Relaxed crystal structures

Nb3In2C (P4132), relaxed in r2SCAN:
{"group": "P4_132", "cell": {"a": 7.327}, "sites": [["Nb", "12d", 0.125, 0.2088, 0.4588], ["In", "8c", 0.0668, 0.0668, 0.0668], ["C", "4a", 0.375, 0.375, 0.375]]}

V3In2C (P4132), relaxed in r2SCAN:
{"group": "P4_132", "cell": {"a": 6.974}, "sites": [["V", "12d", 0.125, 0.212, 0.462], ["In", "8c", 0.0646, 0.0646, 0.0646], ["C", "4a", 0.375, 0.375, 0.375]]}

Nb3Ga2C (P4132), relaxed in r2SCAN:
{"group": "P4_132", "cell": {"a": 7.058}, "sites": [["Nb", "12d", 0.125, 0.2053, 0.4553], ["Ga", "8c", 0.0693, 0.0693, 0.0693], ["C", "4a", 0.375, 0.375, 0.375]]}

V3Al2C (P4132), relaxed in r2SCAN:
{"group": "P4_132", "cell": {"a": 6.639}, "sites": [["V", "12d", 0.125, 0.2071, 0.4571], ["Al", "8c", 0.0683, 0.0683, 0.0683], ["C", "4a", 0.375, 0.375, 0.375]]}

Ta3Al2C (P4132), relaxed in r2SCAN:
{"group": "P4_132", "cell": {"a": 7.059}, "sites": [["Ta", "12d", 0.125, 0.2049, 0.4549], ["Al", "8c", 0.0704, 0.0704, 0.0704], ["C", "4a", 0.375, 0.375, 0.375]]}
